Relaxed point defects in RbP3Th2 (P-3m1)

Each is one defect in a periodic cell, named by the atoms that it adds and removes. Nearby atoms may have rearranged, and its site needn't be the most stable one. Unless it was free, the lattice is the bulk crystal's, which may come from another functional.

P in place of one Rb atom (P28Rb8Th18, charge +4), loosely relaxed in r2SCAN:
54
Lattice="-12.8327 0 0 -6.4164 -11.1135 0 -6.4164 3.7045 11.3139" pbc="T T T"
Rb -6.415 -3.7 0.005
Rb -17.182 -7.446 0.076
Rb -12.83 -7.413 0.061
Rb -8.482 -7.444 0.075
Rb -14.973 -3.62 0.074
Rb -10.686 -3.624 0.073
Rb -8.625 -0.045 0.072
Rb -4.205 -0.044 0.072
P -14.99 -8.662 2.542
P -10.669 -8.662 2.542
P -17.123 -4.931 2.518
P -12.83 -4.921 2.543
P -8.536 -4.929 2.521
P -6.415 -1.257 2.521
P -19.245 -8.6 2.595
P -15.005 -1.258 2.589
P -10.659 -1.255 2.587
Th -14.981 -6.173 3.828
Th -10.682 -6.172 3.828
Th -6.416 1.223 3.829
Th -19.248 -6.144 3.872
Th -17.13 -2.48 3.871
Th -8.538 -2.477 3.871
Th -12.832 -2.434 3.851
Th -14.935 1.214 3.851
Th -10.726 1.214 3.854
P -21.391 -7.361 5.727
P -17.105 -7.359 5.73
P -12.828 -7.41 5.665
P -15.01 -3.728 5.729
P -10.649 -3.726 5.734
P -17.151 -0.021 5.729
P -12.829 -0.004 5.707
P -8.509 -0.026 5.737
P -19.246 -3.704 5.822
Th -15.069 -8.694 7.261
Th -10.591 -8.696 7.267
Th -12.833 -4.819 7.258
Th -19.247 -8.653 7.487
Th -17.16 -4.909 7.465
Th -8.503 -4.914 7.463
Th -6.41 -1.286 7.458
Th -14.961 -1.226 7.491
Th -10.697 -1.228 7.497
P -19.247 -6.138 8.834
P -17.14 -2.485 8.84
P -12.833 -2.523 8.796
P -8.514 -2.488 8.839
P -15.016 1.266 8.796
P -10.644 1.269 8.794
P -14.639 -6.363 9.076
P -11.024 -6.363 9.076
P -6.414 1.619 9.081
P -12.83 -7.41 9.321

P in place of one Rb atom (P28Rb8Th18, charge -2), loosely relaxed in r2SCAN:
54
Lattice="-12.8327 0 0 -6.4164 -11.1135 0 -6.4164 3.7045 11.3139" pbc="T T T"
P -13.527 -0.472 1.759
P -10.68 -8.655 2.435
P -12.834 -4.928 2.445
P -8.58 -4.94 2.438
P -14.953 -8.629 2.46
P -19.157 -8.499 2.514
P -17.121 -4.949 2.461
P -15.289 -1.409 2.476
P -10.534 -1.19 2.5
P -6.438 -1.236 2.462
Th -12.867 -2.398 3.746
Th -14.901 1.166 3.702
Th -14.988 -6.156 3.807
Th -10.698 -6.178 3.795
Th -19.267 -6.139 3.848
Th -10.709 1.237 3.799
Th -6.41 1.216 3.807
Th -17.19 -2.513 3.924
Th -8.565 -2.48 3.862
P -17.108 -7.382 5.645
P -12.838 -7.401 5.595
P -8.564 -7.406 5.621
P -14.976 -3.702 5.647
P -10.713 -3.693 5.606
P -12.842 0.004 5.644
P -8.548 0.016 5.647
P -4.284 0.015 5.64
P -6.435 -3.691 5.686
Th -19.257 -8.623 7.413
Th -14.971 -8.628 7.417
Th -10.703 -8.63 7.407
Th -12.839 -4.935 7.411
Th -8.571 -4.935 7.434
Th -14.974 -1.219 7.425
Th -10.697 -1.223 7.424
Th -6.415 -1.204 7.449
Th -17.094 -4.929 7.451
P -14.973 -6.167 8.745
P -10.701 -6.16 8.739
P -6.425 1.263 8.747
P -19.257 -6.165 8.803
P -12.833 -2.459 8.784
P -8.569 -2.454 8.805
P -17.1 -2.441 8.822
P -10.709 1.248 8.778
P -14.975 1.256 8.781
Rb -21.484 -7.396 11.29
Rb -17 -7.415 11.274
Rb -14.88 -3.83 11.285
Rb -10.743 -3.798 11.279
Rb -19.238 -3.688 11.283
Rb -12.838 0.012 11.294
Rb -8.5 0.118 11.277
Rb -17.197 0.187 11.295

P in place of one Rb atom (P28Rb8Th18, charge +3, atomic moments summing to 0.5 μB), loosely relaxed in r2SCAN:
54
Lattice="-12.8327 0 0 -6.4164 -11.1135 0 -6.4164 3.7045 11.3139" pbc="T T T"
Rb -6.415 -3.703 0.005
Rb -17.184 -7.46 0.065
Rb -8.477 -7.462 0.064
Rb -12.831 -7.409 0.054
Rb -14.961 -3.607 0.065
Rb -10.7 -3.608 0.064
Rb -8.637 -0.041 0.064
Rb -4.19 -0.042 0.064
P -14.989 -8.661 2.532
P -10.67 -8.661 2.531
P -17.122 -4.932 2.516
P -12.829 -4.919 2.534
P -8.538 -4.932 2.516
P -6.414 -1.256 2.518
P -19.245 -8.6 2.593
P -15.005 -1.258 2.594
P -10.659 -1.255 2.592
Th -14.98 -6.172 3.826
Th -10.683 -6.173 3.827
Th -6.414 1.224 3.828
Th -19.248 -6.145 3.88
Th -17.131 -2.482 3.881
Th -8.536 -2.481 3.879
Th -12.832 -2.437 3.859
Th -14.938 1.217 3.856
Th -10.723 1.217 3.858
P -21.391 -7.367 5.718
P -17.104 -7.364 5.719
P -12.828 -7.409 5.651
P -15.004 -3.729 5.721
P -10.655 -3.727 5.721
P -17.144 -0.017 5.717
P -12.829 -0.002 5.705
P -8.515 -0.022 5.719
P -19.247 -3.702 5.827
Th -15.041 -8.681 7.29
Th -10.62 -8.681 7.299
Th -12.831 -4.856 7.293
Th -19.246 -8.648 7.483
Th -17.135 -4.919 7.473
Th -8.526 -4.92 7.47
Th -6.413 -1.255 7.47
Th -14.963 -1.229 7.487
Th -10.694 -1.23 7.489
P -19.249 -6.136 8.833
P -17.139 -2.48 8.838
P -12.831 -2.515 8.794
P -8.519 -2.484 8.84
P -15.007 1.262 8.794
P -10.652 1.263 8.792
P -14.664 -6.353 9.014
P -11.001 -6.352 9.021
P -6.417 1.586 9.013
P -12.832 -7.413 9.542

P in place of one Rb atom (P28Rb8Th18, charge -1, atomic moments summing to 0.6 μB), loosely relaxed in r2SCAN:
54
Lattice="-12.8327 0 0 -6.4164 -11.1135 0 -6.4164 3.7045 11.3139" pbc="T T T"
P -13.406 -0.353 1.8
P -8.573 -4.949 2.443
P -15.21 -1.327 2.401
P -10.671 -8.66 2.472
P -19.211 -8.583 2.479
P -14.973 -8.635 2.478
P -17.118 -4.945 2.454
P -12.839 -4.892 2.47
P -10.577 -1.202 2.478
P -6.425 -1.236 2.459
Th -19.264 -6.161 3.825
Th -14.98 -6.155 3.812
Th -10.708 -6.17 3.801
Th -8.561 -2.487 3.84
Th -12.85 -2.385 3.811
Th -14.936 1.206 3.823
Th -10.7 1.224 3.832
Th -6.419 1.218 3.811
Th -17.165 -2.504 3.878
P -17.121 -7.397 5.622
P -12.84 -7.403 5.596
P -8.561 -7.413 5.615
P -14.973 -3.687 5.63
P -10.715 -3.684 5.604
P -6.427 -3.7 5.631
P -8.558 0 5.634
P -4.281 0 5.629
P -12.841 0.009 5.68
Th -19.254 -8.621 7.443
Th -14.968 -8.633 7.418
Th -10.713 -8.632 7.421
Th -17.1 -4.933 7.435
Th -12.841 -4.938 7.414
Th -8.57 -4.935 7.424
Th -14.981 -1.224 7.448
Th -10.694 -1.228 7.444
Th -6.42 -1.215 7.437
P -14.982 -6.17 8.731
P -10.696 -6.159 8.729
P -6.428 1.242 8.742
P -19.26 -6.149 8.797
P -17.116 -2.457 8.81
P -12.837 -2.466 8.789
P -8.561 -2.466 8.801
P -10.702 1.248 8.785
P -14.982 1.257 8.786
Rb -21.495 -7.39 11.285
Rb -17.031 -7.387 11.255
Rb -14.905 -3.833 11.277
Rb -10.746 -3.805 11.276
Rb -19.244 -3.688 11.295
Rb -12.84 0.011 11.29
Rb -17.188 0.145 11.285
Rb -8.501 0.089 11.257

P in place of one Th atom (P28Rb9Th17, charge +1), loosely relaxed in r2SCAN:
54
Lattice="-12.8327 0 0 -6.4164 -11.1135 0 -6.4164 3.7045 11.3139" pbc="T T T"
Rb -6.42 -11.096 0.013
Rb -8.534 -7.42 0.012
Rb -4.302 -7.417 0.013
Rb -10.654 -11.087 0.068
Rb -6.421 -3.756 0.068
Rb -8.595 0.02 0.063
P -12.833 -4.941 2.383
P -14.971 -8.685 2.479
P -10.691 -8.685 2.482
P -17.147 -4.929 2.493
P -8.521 -4.929 2.489
P -15.002 -1.218 2.487
P -10.663 -1.224 2.48
P -6.417 -1.238 2.503
P -19.248 -8.652 2.554
Th -14.968 -6.176 3.779
Th -10.7 -6.177 3.78
Th -17.109 -2.474 3.836
Th -12.835 -2.48 3.784
Th -8.559 -2.474 3.838
Th -6.417 1.236 3.837
Th -19.254 -6.206 3.926
Th -14.954 1.246 3.918
Th -10.71 1.239 3.908
P -12.832 -7.397 5.647
P -16.948 -7.318 5.585
P -8.719 -7.312 5.583
P -10.708 -3.715 5.65
P -12.83 -0.186 5.585
P -19.251 -3.728 5.705
P -14.956 -3.716 5.652
P -17.091 0.015 5.706
P -8.576 0.014 5.703
Th -14.974 -8.567 7.369
Th -10.694 -8.565 7.37
Th -17.042 -4.983 7.368
Th -8.624 -4.977 7.371
Th -12.832 -4.938 7.448
Th -14.898 -1.271 7.362
Th -10.763 -1.27 7.363
Th -6.415 -1.237 7.46
P -12.83 2.471 8.586
P -19.249 -6.533 8.707
P -14.651 1.42 8.7
P -11.014 1.42 8.727
P -14.969 -6.175 8.819
P -10.696 -6.172 8.822
P -17.058 -2.495 8.753
P -12.831 -2.466 8.818
P -8.607 -2.49 8.759
P -6.419 1.297 8.761
Rb -19.25 -3.768 11.29
Rb -17.064 0.021 11.291
Rb -8.61 0.024 11.291

P in place of one Th atom (P28Rb9Th17, charge +3), loosely relaxed in r2SCAN:
54
Lattice="-12.8327 0 0 -6.4164 -11.1135 0 -6.4164 3.7045 11.3139" pbc="T T T"
Rb -2.217 -3.667 0.049
Rb -19.256 -11.077 0.07
Rb -8.514 -7.384 0.065
Rb -4.32 -7.371 0.062
Rb -12.852 -7.289 0.083
Rb -10.654 -3.659 0.055
Rb -6.422 -3.727 0.079
Rb -8.569 0.007 0.076
Rb -4.281 -0.018 0.068
P -14.972 -8.595 2.521
P -10.735 -8.63 2.477
P -12.887 -4.854 2.523
P -8.552 -4.913 2.545
P -6.427 -1.209 2.534
P -19.261 -8.644 2.601
P -17.153 -4.906 2.576
P -14.954 -1.207 2.593
P -10.728 -1.224 2.573
Th -10.723 -6.15 3.833
Th -8.623 -9.816 3.891
Th -14.995 -6.126 3.884
Th -12.849 -2.467 3.908
Th -8.555 -2.453 3.874
Th -17.127 -2.437 3.886
Th -10.662 1.259 3.859
Th -6.433 1.264 3.883
Th -19.283 -6.195 3.986
P -8.83 -7.355 5.649
P -16.985 -7.376 5.697
P -12.871 -7.388 5.713
P -19.249 -3.67 5.745
P -14.968 -3.671 5.745
P -10.699 -3.702 5.718
P -17.118 0.032 5.732
P -8.554 0.024 5.73
P -12.806 0.209 5.822
P -18.962 -7.261 6.735
Th -8.653 -4.929 7.304
Th -10.704 -8.566 7.425
Th -17.003 -4.863 7.38
Th -14.919 -8.607 7.483
Th -12.83 -4.939 7.539
Th -10.672 -1.261 7.482
Th -14.964 -1.196 7.492
Th -6.416 -1.206 7.497
P -12.76 1.68 7.581
P -10.975 1.337 8.727
P -14.59 1.449 8.681
P -17.067 -2.488 8.834
P -8.564 -2.546 8.812
P -12.838 -2.437 8.824
P -15.043 -6.148 8.868
P -10.624 -6.135 8.861
P -6.404 1.267 8.875

P in place of one Th atom (P28Rb9Th17, charge -1), loosely relaxed in r2SCAN:
54
Lattice="-12.8327 0 0 -6.4164 -11.1135 0 -6.4164 3.7045 11.3139" pbc="T T T"
Rb -19.259 -11.088 0.043
Rb -8.541 -7.408 0.036
Rb -4.307 -7.405 0.038
Rb -4.299 -0.008 -0.001
P -12.843 -4.932 2.406
P -14.988 -8.673 2.503
P -10.686 -8.673 2.504
P -17.156 -4.923 2.509
P -8.523 -4.929 2.506
P -15.007 -1.206 2.514
P -10.673 -1.208 2.506
P -6.423 -1.231 2.512
P -19.257 -8.641 2.567
Th -14.973 -6.164 3.825
Th -10.712 -6.163 3.82
Th -12.839 -2.476 3.829
Th -17.118 -2.467 3.868
Th -8.565 -2.468 3.862
Th -6.422 1.243 3.856
Th -19.257 -6.196 3.964
Th -14.957 1.254 3.964
Th -10.723 1.252 3.955
P -16.965 -7.318 5.611
P -8.716 -7.308 5.609
P -12.835 -0.165 5.599
P -12.84 -7.398 5.674
P -19.261 -3.699 5.705
P -14.972 -3.697 5.668
P -10.705 -3.697 5.672
P -17.128 0.012 5.7
P -8.552 0.009 5.699
Th -15.013 -8.587 7.431
Th -10.67 -8.585 7.431
Th -17.104 -4.991 7.437
Th -8.581 -4.984 7.438
Th -14.923 -1.192 7.434
Th -10.752 -1.197 7.433
Th -12.842 -4.915 7.462
Th -6.424 -1.219 7.484
P -12.838 2.503 7.89
P -19.257 -6.48 8.709
P -14.692 1.425 8.66
P -10.991 1.424 8.669
P -14.969 -6.159 8.849
P -17.075 -2.478 8.79
P -12.84 -2.451 8.846
P -8.595 -2.47 8.807
P -6.426 1.264 8.829
P -10.714 -6.156 8.851
Rb -19.255 -3.774 11.301
Rb -17.061 0.04 11.301
Rb -12.84 0.046 11.307
Rb -8.62 0.043 11.303
Rb -14.961 3.697 11.309

P in place of one Th atom (P28Rb9Th17, charge +4, atomic moments summing to 0.5 μB), loosely relaxed in r2SCAN:
54
Lattice="-12.8327 0 0 -6.4164 -11.1135 0 -6.4164 3.7045 11.3139" pbc="T T T"
Rb -19.253 -11.076 0.044
Rb -8.54 -7.385 0.033
Rb -4.293 -7.378 0.033
Rb -12.833 -7.278 0.136
Rb -14.981 -3.667 0.06
Rb -10.686 -3.673 0.052
Rb -6.416 -3.703 0.066
Rb -8.584 0 0.092
Rb -4.248 -0.005 0.093
P -19.247 -8.629 2.543
P -14.969 -8.601 2.536
P -10.694 -8.606 2.534
P -17.084 -4.895 2.525
P -8.584 -4.898 2.515
P -6.418 -1.196 2.529
P -12.829 -4.89 2.578
P -14.934 -1.217 2.58
P -10.737 -1.225 2.577
Th -19.255 -6.131 3.82
Th -21.399 -9.839 3.86
Th -17.097 -9.848 3.857
Th -14.979 -6.142 3.889
Th -10.69 -6.145 3.884
Th -12.841 -2.47 3.933
Th -17.123 -2.429 3.874
Th -8.548 -2.431 3.868
Th -6.416 1.266 3.895
P -21.321 -7.369 5.717
P -17.174 -7.382 5.706
P -12.83 -7.387 5.732
P -19.255 -3.68 5.713
P -14.999 -3.699 5.736
P -10.67 -3.702 5.731
P -17.091 0.044 5.716
P -8.564 0.036 5.719
P -12.828 0.17 5.813
P -19.242 -7.301 6.798
Th -17.06 -4.87 7.376
Th -8.627 -4.861 7.369
Th -14.961 -8.602 7.454
Th -10.701 -8.596 7.456
Th -14.994 -1.234 7.5
Th -10.673 -1.236 7.499
Th -6.411 -1.192 7.475
Th -12.838 -4.927 7.552
P -12.831 1.601 7.617
P -14.664 1.381 8.724
P -11 1.38 8.724
P -15.061 -6.151 8.824
P -10.615 -6.146 8.829
P -17.104 -2.5 8.827
P -8.55 -2.492 8.832
P -12.833 -2.423 8.819
P -6.417 1.287 8.839

P in place of one Th atom (P28Rb9Th17, charge +2, atomic moments summing to 0.5 μB), loosely relaxed in r2SCAN:
54
Lattice="-12.8327 0 0 -6.4164 -11.1135 0 -6.4164 3.7045 11.3139" pbc="T T T"
Rb -10.649 -3.651 0.043
Rb -2.224 -3.672 0.037
Rb -4.281 -0.017 0.048
Rb -19.249 -11.065 0.067
Rb -8.523 -7.388 0.071
Rb -4.312 -7.382 0.067
Rb -12.861 -7.305 0.079
Rb -6.424 -3.73 0.071
Rb -8.567 0 0.065
P -14.983 -8.607 2.527
P -10.739 -8.644 2.471
P -12.896 -4.86 2.503
P -8.552 -4.906 2.541
P -6.427 -1.201 2.514
P -19.264 -8.635 2.616
P -17.162 -4.905 2.574
P -14.955 -1.196 2.575
P -10.726 -1.208 2.571
Th -10.729 -6.153 3.813
Th -8.623 -9.817 3.906
Th -14.999 -6.12 3.884
Th -12.852 -2.467 3.901
Th -17.129 -2.429 3.879
Th -8.55 -2.444 3.875
Th -10.675 1.263 3.895
Th -6.44 1.262 3.887
Th -19.287 -6.185 4.02
P -8.86 -7.344 5.628
P -12.876 -7.389 5.708
P -16.991 -7.334 5.698
P -14.951 -3.679 5.72
P -10.69 -3.719 5.705
P -6.417 -3.614 5.712
P -17.114 0.031 5.729
P -8.568 0.031 5.734
P -12.82 0.14 5.845
P -18.905 -7.136 6.793
Th -8.617 -4.939 7.281
Th -10.694 -8.577 7.427
Th -16.993 -4.841 7.375
Th -14.934 -8.607 7.49
Th -12.817 -4.945 7.535
Th -10.688 -1.282 7.482
Th -14.946 -1.227 7.493
Th -6.413 -1.213 7.498
P -12.769 1.669 7.584
P -10.964 1.303 8.736
P -14.613 1.397 8.698
P -8.555 -2.559 8.812
P -15.026 -6.146 8.872
P -10.603 -6.136 8.851
P -17.096 -2.465 8.866
P -12.833 -2.464 8.854
P -6.41 1.273 8.876

Rb in place of one P atom (P26Rb10Th18, charge +2), relaxed in r2SCAN:
54
Lattice="-12.8327 0 0 -6.4164 -11.1135 0 -6.4164 3.7045 11.3139" pbc="T T T"
Rb -6.415 -3.645 0.022
Rb -8.511 -0.014 0.022
Rb -4.315 -0.012 0.023
Rb -6.509 -8.756 0.852
P -15.051 -8.663 2.52
P -10.596 -8.663 2.518
P -17.17 -4.997 2.519
P -8.491 -5 2.517
P -12.828 -4.937 2.495
P -14.947 -1.141 2.515
P -10.711 -1.148 2.515
P -6.414 -1.23 2.553
Th -12.829 -9.842 3.835
Th -17.084 -2.482 3.837
Th -8.578 -2.483 3.838
Th -14.965 -6.167 3.893
Th -10.694 -6.168 3.894
Th -12.831 -2.47 3.891
Th -19.247 -6.076 4.035
Th -10.604 1.192 4.044
Th -15.058 1.189 4.056
P -17.071 -7.398 5.694
P -12.831 -7.391 5.671
P -8.585 -7.392 5.682
P -19.242 -3.726 5.656
P -14.958 -3.705 5.668
P -10.701 -3.702 5.669
P -17.097 0.005 5.654
P -12.823 -0.03 5.691
P -8.566 0.01 5.66
Th -6.424 -1.239 7.379
Th -19.239 -8.642 7.469
Th -14.981 -8.614 7.48
Th -10.684 -8.613 7.478
Th -17.096 -4.952 7.483
Th -8.569 -4.956 7.488
Th -12.832 -4.931 7.548
Th -14.956 -1.233 7.484
Th -10.711 -1.232 7.49
P -8.517 -2.452 8.748
P -17.155 -2.441 8.734
P -6.41 1.173 8.711
P -19.246 -6.169 8.819
P -14.972 1.243 8.82
P -10.689 1.243 8.836
P -12.836 -2.475 8.947
P -14.943 -6.155 8.965
P -10.716 -6.161 8.953
Rb -23.104 -3.434 11.191
Rb -15.453 -3.382 11.172
Rb -19.232 3.063 11.17
Rb -19.251 -3.72 11.31
Rb -17.088 0.004 11.305
Rb -8.574 -0.004 11.308

Rb in place of one P atom (P26Rb10Th18, charge +4), loosely relaxed in r2SCAN:
54
Lattice="-12.8327 0 0 -6.4164 -11.1135 0 -6.4164 3.7045 11.3139" pbc="T T T"
Rb -12.83 -7.434 0.004
Rb -10.672 -3.697 0.002
Rb -6.418 -3.673 0.001
Rb -2.162 -3.694 0.001
Rb -8.531 -0.018 0.007
Rb -4.306 -0.018 0.004
Rb -6.404 -8.603 1.348
P -15.087 -8.681 2.516
P -10.58 -8.686 2.517
P -17.201 -5.022 2.514
P -8.463 -5.027 2.513
P -12.834 -4.946 2.495
P -6.418 -1.237 2.514
P -14.955 -1.127 2.517
P -10.72 -1.125 2.514
Th -12.836 -9.857 3.797
Th -17.095 -2.487 3.8
Th -8.575 -2.485 3.797
Th -14.974 -6.176 3.863
Th -10.696 -6.177 3.86
Th -12.836 -2.475 3.861
Th -19.247 -5.936 4.134
Th -15.178 1.109 4.13
Th -10.481 1.107 4.135
P -21.36 -7.424 5.627
P -17.142 -7.427 5.622
P -12.833 -7.41 5.649
P -10.694 -3.705 5.647
P -12.833 0.03 5.623
P -14.971 -3.706 5.655
P -6.42 -3.645 5.653
P -8.507 -0.031 5.658
P -4.327 -0.029 5.652
Th -6.414 -1.232 7.44
Th -19.251 -8.64 7.505
Th -14.956 -8.612 7.494
Th -10.706 -8.61 7.494
Th -17.078 -4.945 7.492
Th -12.829 -4.937 7.482
Th -8.589 -4.942 7.494
Th -14.951 -1.254 7.491
Th -10.71 -1.259 7.493
P -19.251 -6.144 8.794
P -17.141 -2.447 8.757
P -8.521 -2.444 8.756
P -14.994 1.228 8.792
P -10.675 1.228 8.788
P -6.417 1.203 8.761
P -14.955 -6.159 8.894
P -10.709 -6.161 8.896
P -12.833 -2.488 8.893
Rb -23.108 -3.475 11.14
Rb -15.383 -3.482 11.144
Rb -19.255 3.249 11.155

Rb in place of one P atom (P26Rb10Th18, charge +3, atomic moments summing to 0.3 μB), relaxed in r2SCAN:
54
Lattice="-12.8327 0 0 -6.4164 -11.1135 0 -6.4164 3.7045 11.3139" pbc="T T T"
Rb -12.836 -7.44 0.005
Rb -10.664 -3.687 0.003
Rb -6.416 -3.663 0.038
Rb -2.167 -3.691 0.002
Rb -8.519 -0.02 0.041
Rb -4.312 -0.02 0.041
Rb -6.436 -8.644 0.187
P -15.031 -8.667 2.543
P -10.631 -8.666 2.542
P -17.161 -4.986 2.54
P -8.505 -4.987 2.538
P -12.832 -4.943 2.495
P -14.96 -1.173 2.543
P -10.704 -1.176 2.543
P -6.416 -1.241 2.561
Th -14.964 -6.173 3.898
Th -10.702 -6.172 3.898
Th -17.096 -2.483 3.861
Th -12.833 -2.481 3.899
Th -8.57 -2.484 3.861
Th -6.416 1.248 3.86
Th -19.249 -6.074 4.012
Th -15.061 1.182 4.018
Th -10.604 1.181 4.02
P -17.09 0.016 5.646
P -8.574 0.015 5.643
P -21.375 -7.416 5.673
P -17.123 -7.417 5.672
P -12.832 -7.392 5.684
P -19.249 -3.735 5.653
P -14.957 -3.711 5.685
P -10.708 -3.711 5.685
P -12.833 0.018 5.669
Th -6.416 -1.235 7.382
Th -19.247 -8.64 7.523
Th -14.971 -8.623 7.5
Th -10.69 -8.622 7.501
Th -8.568 -4.951 7.502
Th -17.094 -4.949 7.501
Th -12.831 -4.938 7.492
Th -14.952 -1.24 7.502
Th -10.71 -1.241 7.501
P -17.16 -2.434 8.731
P -8.508 -2.437 8.733
P -6.416 1.177 8.734
P -19.248 -6.155 8.842
P -14.983 1.232 8.839
P -10.681 1.233 8.837
P -14.952 -6.159 8.939
P -10.714 -6.158 8.938
P -12.832 -2.489 8.935
Rb -22.928 -3.365 11.297
Rb -15.59 -3.35 11.299
Rb -19.245 3.007 11.297

Rb in place of one Th atom (P27Rb10Th17, charge -3), loosely relaxed in r2SCAN:
54
Lattice="-12.8327 0 0 -6.4164 -11.1135 0 -6.4164 3.7045 11.3139" pbc="T T T"
Rb -12.835 -7.309 0.02
Rb -14.881 -3.756 0.023
Rb -10.783 -3.753 0.023
P -14.977 -8.669 2.47
P -10.687 -8.67 2.469
P -19.25 -8.649 2.494
P -17.131 -4.938 2.47
P -12.834 -4.946 2.489
P -8.533 -4.939 2.468
P -14.985 -1.223 2.471
P -10.681 -1.223 2.471
P -6.416 -1.242 2.472
Th -14.984 -6.182 3.844
Th -10.684 -6.183 3.84
Th -17.106 -2.476 3.836
Th -12.835 -2.468 3.847
Th -8.563 -2.477 3.836
Th -6.417 1.236 3.836
Th -19.249 -6.193 3.897
Th -14.959 1.24 3.897
Th -10.708 1.241 3.895
P -12.832 -7.412 5.636
P -17 -7.342 5.559
P -8.668 -7.342 5.56
P -14.976 -3.704 5.637
P -10.69 -3.705 5.637
P -6.418 -3.694 5.622
P -12.834 -0.136 5.554
P -8.549 -0.004 5.625
P -4.288 -0.004 5.624
Th -12.828 -4.946 7.432
Th -17.142 -4.955 7.475
Th -8.518 -4.957 7.474
Th -14.971 -1.198 7.477
Th -10.694 -1.196 7.475
Th -6.416 -1.237 7.47
Th -8.585 2.449 7.476
Th -4.245 2.448 7.476
Rb -12.832 2.47 7.596
P -14.96 -6.161 8.824
P -10.706 -6.163 8.828
P -17.118 -2.461 8.801
P -12.836 -2.486 8.823
P -8.554 -2.464 8.798
P -6.417 1.234 8.797
P -19.248 -5.815 8.978
P -15.282 1.055 8.982
P -10.38 1.054 8.983
Rb -21.375 -7.416 11.272
Rb -17.124 -7.416 11.27
Rb -14.983 -3.7 11.296
Rb -10.686 -3.699 11.297
Rb -12.833 0.014 11.267
Rb -6.419 3.693 11.297

Rb in place of one Th atom (P27Rb10Th17, charge -2, atomic moments summing to 0.5 μB), loosely relaxed in r2SCAN:
54
Lattice="-12.8327 0 0 -6.4164 -11.1135 0 -6.4164 3.7045 11.3139" pbc="T T T"
Rb -12.835 -7.312 0.02
Rb -14.876 -3.765 0.063
Rb -10.787 -3.762 0.07
P -14.982 -8.666 2.467
P -10.685 -8.666 2.47
P -19.249 -8.643 2.511
P -17.135 -4.945 2.477
P -12.835 -4.949 2.5
P -8.528 -4.943 2.479
P -14.983 -1.225 2.474
P -10.681 -1.222 2.474
P -6.418 -1.24 2.459
Th -14.99 -6.186 3.834
Th -10.678 -6.183 3.832
Th -17.115 -2.474 3.827
Th -12.833 -2.464 3.843
Th -8.557 -2.474 3.832
Th -6.42 1.236 3.817
Th -19.249 -6.19 3.907
Th -14.962 1.237 3.89
Th -10.704 1.239 3.889
P -12.834 -7.401 5.618
P -17 -7.348 5.582
P -8.67 -7.348 5.584
P -14.983 -3.717 5.627
P -10.684 -3.711 5.629
P -6.418 -3.683 5.628
P -12.835 -0.13 5.567
P -8.541 0.002 5.628
P -4.297 0 5.621
Th -14.96 -8.62 7.424
Th -10.709 -8.617 7.412
Th -12.825 -4.937 7.424
Th -14.965 -1.251 7.418
Th -10.696 -1.236 7.431
Th -8.515 -4.95 7.473
Th -17.144 -4.95 7.475
Th -6.414 -1.23 7.465
Rb -12.836 2.43 7.67
P -14.955 -6.159 8.81
P -10.706 -6.165 8.813
P -12.835 -2.476 8.81
P -17.099 -2.437 8.807
P -8.567 -2.443 8.799
P -6.415 1.239 8.83
P -19.248 -5.819 8.973
P -15.351 1.027 8.986
P -10.323 1.04 8.995
Rb -21.384 -7.402 11.279
Rb -17.109 -7.397 11.279
Rb -12.834 -7.406 11.303
Rb -14.977 -3.705 11.3
Rb -10.692 -3.705 11.297
Rb -12.834 -0.016 11.293

Th in place of one P atom (P26Rb9Th19, charge +1), relaxed in r2SCAN:
54
Lattice="-12.8327 0 0 -6.4164 -11.1135 0 -6.4164 3.7045 11.3139" pbc="T T T"
P -14.788 -8.548 2.34
P -10.868 -8.548 2.335
P -12.833 -5.155 2.34
P -17.132 -4.935 2.541
P -8.536 -4.945 2.536
P -6.411 -1.245 2.536
P -19.244 -8.736 2.635
P -14.901 -1.207 2.626
P -10.753 -1.208 2.621
Th -8.955 -9.659 3.839
Th -16.699 -9.664 3.852
Th -19.245 -6.176 3.914
Th -14.971 -6.183 3.894
Th -10.69 -6.182 3.9
Th -12.822 -2.943 3.868
Th -17.118 -2.486 3.913
Th -8.538 -2.489 3.909
Th -6.411 1.23 3.912
Th -12.824 -0.018 4.079
P -17.048 -7.352 5.679
P -12.831 -7.407 5.688
P -8.607 -7.356 5.68
P -14.996 -3.799 5.676
P -10.662 -3.799 5.682
P -19.248 -3.705 5.667
P -8.465 0.021 5.686
P -4.355 0.021 5.685
Th -19.245 -8.649 7.382
Th -14.966 -1.233 7.376
Th -10.681 -1.239 7.38
Th -14.952 -8.635 7.517
Th -10.699 -8.635 7.519
Th -12.826 -4.959 7.523
Th -17.104 -4.942 7.482
Th -8.552 -4.947 7.477
Th -6.408 -1.228 7.474
P -19.247 -6.236 8.788
P -17.055 -2.438 8.781
P -12.829 -2.428 8.764
P -8.595 -2.443 8.782
P -14.938 1.218 8.775
P -10.722 1.216 8.769
P -14.974 -6.168 8.877
P -10.686 -6.168 8.878
P -6.412 1.234 8.875
Rb -19.241 -3.701 11.151
Rb -14.951 -3.663 11.305
Rb -10.703 -3.663 11.307
Rb -17.066 -0.004 11.308
Rb -12.83 -0.002 11.295
Rb -8.593 0 11.307
Rb -19.246 3.703 11.312
Rb -14.945 3.665 11.309
Rb -10.713 3.658 11.308
